Relaxed structures from a DFT study of SiF2CH3 adsorbed on Ru/Si-terminated CsCl-type RuSi(110)

They can include metastable forms and reference structures, such as a clean host or a free molecule. Learned potentials proposed many of the starting structures, and made any amorphous part.

A slab (CF2H3Ru32Si33), relaxed in rev-vdW-DF2 with the first 32 atoms held:
71
Lattice="10.1525 0 0 -3.3842 9.5719 0 0 0 25" pbc="T T F"
Ru 0.846 1.196 6
Si 3.384 1.196 6
Ru 5.922 1.196 6
Si 8.46 1.196 6
Si 0 3.59 6
Ru 2.538 3.59 6
Si 5.076 3.59 6
Ru 7.614 3.59 6
Ru -0.846 5.982 6
Si 1.692 5.982 6
Ru 4.23 5.982 6
Si 6.768 5.982 6
Si -1.692 8.375 6
Ru 0.846 8.375 6
Si 3.384 8.375 6
Ru 5.922 8.375 6
Si 0 0 8.072
Ru 2.538 0 8.072
Si 5.076 0 8.072
Ru 7.614 0 8.072
Ru -0.846 2.393 8.072
Si 1.692 2.393 8.072
Ru 4.23 2.393 8.072
Si 6.768 2.393 8.072
Si -1.692 4.786 8.072
Ru 0.846 4.786 8.072
Si 3.384 4.786 8.072
Ru 5.922 4.786 8.072
Ru -2.538 7.179 8.072
Si 0 7.179 8.072
Ru 2.538 7.179 8.072
Si 5.076 7.179 8.072
Ru 0.84 1.197 10.086
Ru 5.921 1.192 10.096
Ru 2.54 3.586 10.094
Ru 7.617 3.583 10.086
Ru -0.85 5.984 10.094
Ru 4.208 5.995 10.109
Ru 0.863 8.36 10.109
Ru 5.92 8.373 10.096
Si 3.384 1.2 10.182
Si 8.464 1.201 10.188
Si -0.001 3.589 10.181
Si 5.076 3.586 10.181
Si 1.677 5.963 10.177
Si 6.772 5.984 10.183
Si -1.695 8.373 10.183
Si 3.399 8.396 10.189
Ru 2.527 0.006 12.116
Ru 7.625 0.014 12.133
Ru -0.838 2.406 12.129
Ru 4.234 2.395 12.134
Ru 0.847 4.788 12.124
Ru 5.931 4.778 12.116
Ru -2.538 7.182 12.136
Ru 2.548 7.199 12.214
Si 1.667 9.566 12.246
Si 0.003 0.009 12.27
Si 1.698 2.396 12.274
Si 6.775 2.399 12.272
Si -1.692 4.793 12.273
Si 3.397 4.8 12.259
Si 0.008 7.195 12.274
Si 5.074 7.151 12.253
Si 2.598 7.454 14.624
F 3.68 8.604 15.041
F 1.204 8.044 15.217
H 3.969 5.542 15.415
H 2.225 5.189 15.536
C 2.989 5.967 15.68
H 3.004 6.258 16.742

A slab (CF2H3Ru32Si33), relaxed in rev-vdW-DF2 with the first 32 atoms held:
71
Lattice="10.1525 0 0 -3.3842 9.5719 0 0 0 25" pbc="T T F"
Ru 0.846 1.196 6
Si 3.384 1.196 6
Ru 5.922 1.196 6
Si 8.46 1.196 6
Si 0 3.59 6
Ru 2.538 3.59 6
Si 5.076 3.59 6
Ru 7.614 3.59 6
Ru -0.846 5.982 6
Si 1.692 5.982 6
Ru 4.23 5.982 6
Si 6.768 5.982 6
Si -1.692 8.375 6
Ru 0.846 8.375 6
Si 3.384 8.375 6
Ru 5.922 8.375 6
Si 0 0 8.072
Ru 2.538 0 8.072
Si 5.076 0 8.072
Ru 7.614 0 8.072
Ru -0.846 2.393 8.072
Si 1.692 2.393 8.072
Ru 4.23 2.393 8.072
Si 6.768 2.393 8.072
Si -1.692 4.786 8.072
Ru 0.846 4.786 8.072
Si 3.384 4.786 8.072
Ru 5.922 4.786 8.072
Ru -2.538 7.179 8.072
Si 0 7.179 8.072
Ru 2.538 7.179 8.072
Si 5.076 7.179 8.072
Ru 0.85 1.196 10.094
Ru 5.945 1.184 10.109
Ru 2.535 3.596 10.086
Ru 7.612 3.593 10.094
Ru -0.84 5.981 10.086
Ru 4.231 5.987 10.096
Ru 0.848 8.378 10.096
Ru 5.905 8.391 10.109
Si 3.38 1.195 10.183
Si 8.476 1.216 10.177
Si 0.001 3.59 10.18
Si 5.076 3.593 10.181
Si 1.689 5.978 10.188
Si 6.769 5.978 10.182
Si -1.689 8.378 10.183
Si 3.369 8.355 10.189
Ru 4.221 2.401 12.116
Ru 9.305 2.39 12.124
Ru 0.837 4.773 12.129
Ru 5.918 4.784 12.134
Ru -2.528 7.173 12.116
Ru 2.527 7.165 12.133
Ru -0.847 9.569 12.137
Si 5.101 7.185 12.246
Ru 4.22 9.552 12.215
Si 5.078 0.028 12.254
Si 1.692 2.386 12.273
Si 6.755 2.379 12.259
Si 3.378 4.78 12.272
Si 8.454 4.783 12.274
Si -0.004 7.17 12.27
Si 6.76 9.555 12.274
Si 4.172 9.298 14.625
F 3.099 8.139 15.041
F 5.572 8.719 15.217
H 6.17 1.627 15.417
H 7.912 1.994 15.538
C 7.154 1.21 15.682
H 7.142 0.918 16.743

A slab (CF2H3Ru32Si33), relaxed in rev-vdW-DF2 with the first 32 atoms held:
71
Lattice="10.1525 0 0 -3.3842 9.5719 0 0 0 25" pbc="T T F"
Ru 0.846 1.196 6
Si 3.384 1.196 6
Ru 5.922 1.196 6
Si 8.46 1.196 6
Si 0 3.59 6
Ru 2.538 3.59 6
Si 5.076 3.59 6
Ru 7.614 3.59 6
Ru -0.846 5.982 6
Si 1.692 5.982 6
Ru 4.23 5.982 6
Si 6.768 5.982 6
Si -1.692 8.375 6
Ru 0.846 8.375 6
Si 3.384 8.375 6
Ru 5.922 8.375 6
Si 0 0 8.072
Ru 2.538 0 8.072
Si 5.076 0 8.072
Ru 7.614 0 8.072
Ru -0.846 2.393 8.072
Si 1.692 2.393 8.072
Ru 4.23 2.393 8.072
Si 6.768 2.393 8.072
Si -1.692 4.786 8.072
Ru 0.846 4.786 8.072
Si 3.384 4.786 8.072
Ru 5.922 4.786 8.072
Ru -2.538 7.179 8.072
Si 0 7.179 8.072
Ru 2.538 7.179 8.072
Si 5.076 7.179 8.072
Ru 0.849 1.19 10.086
Ru 5.925 1.193 10.094
Ru 2.534 3.59 10.094
Ru 7.592 3.602 10.109
Ru -0.849 5.98 10.097
Ru 4.247 5.966 10.109
Ru 0.839 8.376 10.086
Ru 5.922 8.371 10.096
Si 3.384 1.196 10.18
Si 8.46 1.193 10.181
Si 0.005 3.591 10.183
Si 5.061 3.57 10.177
Si 1.69 5.98 10.183
Si 6.783 6.003 10.189
Si -1.689 8.38 10.189
Si 3.384 8.38 10.182
Ru 2.548 0.014 12.129
Ru 7.619 0.002 12.134
Ru -0.837 2.385 12.116
Ru 4.233 2.397 12.124
Ru 0.848 4.79 12.136
Ru -2.527 7.194 12.134
Ru 2.527 7.185 12.116
Ru 5.935 4.808 12.214
Si 8.462 4.759 12.249
Si 5.049 7.172 12.245
Si 0.007 0.007 12.271
Si 5.083 0.004 12.274
Si 1.693 2.401 12.274
Si 6.781 2.407 12.26
Si 3.395 4.804 12.276
Si 0.004 7.188 12.27
Si 6.016 5.073 14.622
F 7.019 6.306 15.006
F 4.594 5.559 15.24
H 7.554 3.285 15.395
H 5.848 2.793 15.563
C 6.55 3.632 15.68
H 6.567 3.937 16.738

A slab (CF2H3Ru32Si33), relaxed in rev-vdW-DF2 with the first 32 atoms held:
71
Lattice="10.1525 0 0 -3.3842 9.5719 0 0 0 25" pbc="T T F"
Ru 0.846 1.196 6
Si 3.384 1.196 6
Ru 5.922 1.196 6
Si 8.46 1.196 6
Si 0 3.59 6
Ru 2.538 3.59 6
Si 5.076 3.59 6
Ru 7.614 3.59 6
Ru -0.846 5.982 6
Si 1.692 5.982 6
Ru 4.23 5.982 6
Si 6.768 5.982 6
Si -1.692 8.375 6
Ru 0.846 8.375 6
Si 3.384 8.375 6
Ru 5.922 8.375 6
Si 0 0 8.072
Ru 2.538 0 8.072
Si 5.076 0 8.072
Ru 7.614 0 8.072
Ru -0.846 2.393 8.072
Si 1.692 2.393 8.072
Ru 4.23 2.393 8.072
Si 6.768 2.393 8.072
Si -1.692 4.786 8.072
Ru 0.846 4.786 8.072
Si 3.384 4.786 8.072
Ru 5.922 4.786 8.072
Ru -2.538 7.179 8.072
Si 0 7.179 8.072
Ru 2.538 7.179 8.072
Si 5.076 7.179 8.072
Ru 0.842 1.197 10.094
Ru 5.9 1.209 10.109
Ru 2.555 3.573 10.109
Ru 7.612 3.587 10.097
Ru -0.853 5.983 10.086
Ru 4.229 5.978 10.096
Ru 0.848 8.372 10.094
Ru 5.925 8.369 10.086
Si 3.369 1.177 10.177
Si 8.465 1.198 10.183
Si -0.003 3.587 10.183
Si 5.091 3.61 10.189
Si 1.692 5.987 10.182
Si 6.771 5.987 10.188
Si -1.693 8.375 10.18
Si 3.384 8.371 10.181
Ru 2.54 0.003 12.124
Ru -0.845 2.397 12.136
Ru 0.835 4.792 12.116
Ru 5.933 4.8 12.134
Ru -2.529 7.193 12.129
Ru 2.543 7.181 12.134
Ru 4.239 9.564 12.116
Ru 4.241 2.414 12.214
Si 3.358 4.779 12.246
Si 0 0.008 12.273
Si 5.089 0.014 12.259
Si 1.701 2.41 12.275
Si 6.768 2.365 12.251
Si -1.689 4.795 12.27
Si 0.007 7.182 12.274
Si 5.083 7.186 12.272
Si 4.305 2.672 14.623
F 5.353 3.86 15.025
F 2.898 3.218 15.227
H 5.75 0.814 15.408
H 4.021 0.399 15.549
C 4.759 1.204 15.681
H 4.773 1.501 16.741

A slab (CF2H3Ru32Si33), relaxed in rev-vdW-DF2 with the first 32 atoms held:
71
Lattice="10.1525 0 0 -3.3842 9.5719 0 0 0 25" pbc="T T F"
Ru 0.846 1.196 6
Si 3.384 1.196 6
Ru 5.922 1.196 6
Si 8.46 1.196 6
Si 0 3.59 6
Ru 2.538 3.59 6
Si 5.076 3.59 6
Ru 7.614 3.59 6
Ru -0.846 5.982 6
Si 1.692 5.982 6
Ru 4.23 5.982 6
Si 6.768 5.982 6
Si -1.692 8.375 6
Ru 0.846 8.375 6
Si 3.384 8.375 6
Ru 5.922 8.375 6
Si 0 0 8.072
Ru 2.538 0 8.072
Si 5.076 0 8.072
Ru 7.614 0 8.072
Ru -0.846 2.393 8.072
Si 1.692 2.393 8.072
Ru 4.23 2.393 8.072
Si 6.768 2.393 8.072
Si -1.692 4.786 8.072
Ru 0.846 4.786 8.072
Si 3.384 4.786 8.072
Ru 5.922 4.786 8.072
Ru -2.538 7.179 8.072
Si 0 7.179 8.072
Ru 2.538 7.179 8.072
Si 5.076 7.179 8.072
Ru 0.844 1.2 10.094
Ru 5.919 1.202 10.086
Ru 2.545 3.589 10.086
Ru 7.616 3.593 10.097
Ru -0.865 6 10.109
Ru 4.234 5.985 10.096
Ru 0.85 8.374 10.094
Ru 5.943 8.365 10.109
Si 3.385 1.197 10.18
Si 8.462 1.2 10.183
Si 0 3.585 10.183
Si 5.073 3.585 10.188
Si 1.696 5.984 10.181
Si 6.754 5.962 10.189
Si -1.679 8.396 10.177
Si 3.38 8.375 10.182
Ru 7.605 0.008 12.116
Ru 4.221 2.38 12.129
Ru 9.304 2.391 12.136
Ru 0.856 4.78 12.116
Ru 5.912 4.771 12.133
Ru 2.538 7.174 12.134
Ru -0.848 9.569 12.124
Si 5.074 7.205 12.246
Ru 7.599 7.162 12.214
Si 1.685 2.39 12.273
Si 6.761 2.387 12.27
Si -1.666 4.796 12.252
Si 3.38 4.777 12.272
Si -0.009 7.162 12.259
Si 1.691 9.565 12.274
Si 6.755 9.558 12.274
Si 7.375 7.022 14.624
F 6.611 5.637 15.031
F 6.388 8.166 15.224
H -0.538 6.293 15.41
H -0.734 8.062 15.546
C -1.242 7.095 15.681
H -1.517 6.983 16.741
